Relaxed surfaces of Zn3BeO4 (I-42m)

Miller indices refer to the conventional cell with roughly a = 4.4 Å, c = 8.8 Å. A slab's termination, or an adsorbate's site, needn't be the most stable one. Unless it was free, the lattice is the bulk crystal's, which may come from another functional.

A (110) slab (4 Be, 16 O and 12 Zn atoms), relaxed in r2SCAN with the first 16 atoms held:
32
Lattice="5.3038 0 0 -1.6952 5.0256 0 0 0 24.9558" pbc="T T F"
O 4.523 0.561 10.064
Zn 2.652 0 10.252
Zn -0.848 2.513 10.252
O 1.023 3.074 10.44
Zn 0 0 11.799
O 1.793 0.849 11.799
Be 1.804 2.513 11.799
O 3.378 3.055 11.799
O 1.023 3.074 13.157
Zn 2.652 0 13.345
Zn -0.848 2.513 13.345
O 4.523 0.561 13.534
Be 0 0 14.892
O 1.573 0.542 14.892
Zn 1.804 2.513 14.892
O 3.597 3.361 14.892
O 1.009 3.084 6.986
Zn -0.685 2.422 7.323
Zn 1.095 4.901 7.323
O 4.504 0.574 7.37
Be 5.297 0.005 8.664
O 1.572 0.547 8.678
Zn 1.817 2.504 8.682
O 3.593 3.361 8.678
O 4.509 0.57 16.235
Zn 2.664 0.024 16.496
Zn 4.437 2.494 16.496
O 0.986 3.101 16.631
Be 1.952 2.407 17.69
Zn -1.498 4.884 17.813
O 1.725 0.907 17.976
O 3.3 3.101 17.976

A (102) slab (7 Be, 28 O and 21 Zn atoms), relaxed in r2SCAN:
56
Lattice="4.3749 0 0 0 12.2802 0 0 0 23.5006" pbc="T T F"
O 3.222 6.127 7.002
O 3.107 9.42 7.188
O 3.033 12.062 7.212
Zn 2.379 1.504 7.325
O 3.46 3.005 7.279
Zn 2.362 4.512 7.336
Zn 2.375 7.734 7.306
Be 2.366 10.722 7.494
Be 4.374 3.016 8.625
Zn 4.343 6.096 8.619
O 1.185 10.71 8.556
Zn 4.373 12.254 8.611
O 0.959 1.668 8.654
O 0.934 4.389 8.656
Zn 4.365 9.159 8.663
O 1.178 7.612 8.856
O 3.394 3.021 10.019
Zn 2.181 1.459 10.218
Zn 2.159 4.541 10.216
O 3.124 6.246 10.196
Be 2.158 7.599 10.23
O 3.117 8.958 10.239
Zn 2.18 10.678 10.271
O 3.41 12.194 10.379
O 1.197 7.591 11.585
O 0.934 1.269 11.74
Zn 4.343 2.981 11.738
Zn 4.335 6.046 11.75
Zn 4.343 9.111 11.763
O 0.934 10.823 11.761
Be 4.354 12.186 11.75
O 1.197 4.501 11.916
O 3.41 12.178 13.122
Zn 2.18 1.414 13.23
O 3.117 3.133 13.261
Be 2.158 4.492 13.27
O 3.124 5.846 13.304
Zn 2.159 7.551 13.285
Zn 2.181 10.632 13.283
O 3.394 9.07 13.482
O 1.178 4.48 14.644
Zn 4.365 2.932 14.837
O 0.934 7.702 14.845
O 0.959 10.423 14.846
O 1.185 1.382 14.944
Zn 4.343 5.996 14.882
Be 4.374 9.076 14.875
Zn 4.373 12.118 14.89
Be 2.366 1.37 16.007
Zn 2.375 4.358 16.195
Zn 2.362 7.58 16.165
O 3.46 9.087 16.221
Zn 2.379 10.588 16.175
O 3.033 0.03 16.289
O 3.107 2.672 16.313
O 3.222 5.965 16.499

A (103) slab (10 Be, 40 O and 30 Zn atoms), relaxed in r2SCAN with the first 30 atoms held:
80
Lattice="8.1492 0 0 2.3486 8.4286 0 0 0 25.9449" pbc="T T F"
O 4.476 2.297 10.848
O 5.65 6.512 10.848
Zn 6.352 2.771 11.172
Zn 7.527 6.986 11.172
O 7.427 1.198 11.642
O 8.601 5.413 11.642
Zn 1.103 1.963 11.772
Zn 2.278 6.178 11.772
O 2.27 0.364 11.902
O 3.445 4.579 11.902
Zn 4.004 1.155 12.372
Zn 5.178 5.369 12.372
O 6.539 3.993 12.696
O 7.713 8.208 12.696
Be 6.904 0.347 12.972
Be 8.078 4.561 12.972
O 0.953 3.279 13.249
O 2.127 7.493 13.249
Zn 2.829 3.753 13.573
Zn 4.004 7.967 13.573
O 3.904 2.18 14.042
O 5.078 6.394 14.042
Zn 5.73 2.945 14.173
Zn 6.904 7.159 14.173
O 6.897 1.346 14.303
O 8.071 5.56 14.303
Zn 8.63 2.137 14.773
Zn 9.804 6.351 14.773
O 1.841 0.761 15.097
O 3.016 4.975 15.097
Zn 0.964 0.689 6.949
O 2.262 2.116 7.083
O 3.54 7.27 7.07
Zn 3.812 3.024 7.669
Zn 5.27 7.404 7.766
O 5.428 2.072 7.918
O 6.653 6.229 7.969
O 7.99 1.399 8.451
Be 6.806 2.435 8.472
O 9.189 5.644 8.503
Be 8.036 6.627 8.503
Zn 2.863 6.119 8.553
Zn 1.745 1.862 8.956
O 3.891 4.423 9.084
O 2.81 0.227 9.295
Zn 4.621 0.972 9.331
Zn 5.721 5.134 9.309
O 6.978 3.614 9.509
O 8.157 7.858 9.513
Zn 7.584 0.134 9.95
Zn 8.741 4.439 9.905
O 3.111 7.196 10.274
O 1.916 3.076 10.374
Be 3.457 3.609 10.571
Be 4.628 7.777 10.592
Be 3.369 1.312 15.353
Be 4.567 5.572 15.374
O 5.605 4.32 15.571
O 4.373 0.031 15.673
Zn 6.228 0.482 15.982
Zn 7.428 4.835 16.054
O 8.48 3.193 16.433
O 9.769 7.419 16.427
Zn 2.167 3.914 16.612
Zn 3.455 8.054 16.636
O 3.333 2.338 16.651
O 4.649 6.499 16.864
Zn 5.089 3.184 16.971
Be 7.985 2.085 17.435
Zn 6.408 7.412 17.407
O 6.455 1.798 17.465
O 7.754 6.083 17.454
Be 9.262 6.313 17.47
O 0.802 1.045 17.998
O 2.112 5.274 18.001
Zn 2.601 1.331 18.188
Zn 3.975 5.258 18.269
O 4.013 0.323 18.883
O 4.829 3.68 18.855
Zn 5.158 1.791 18.997
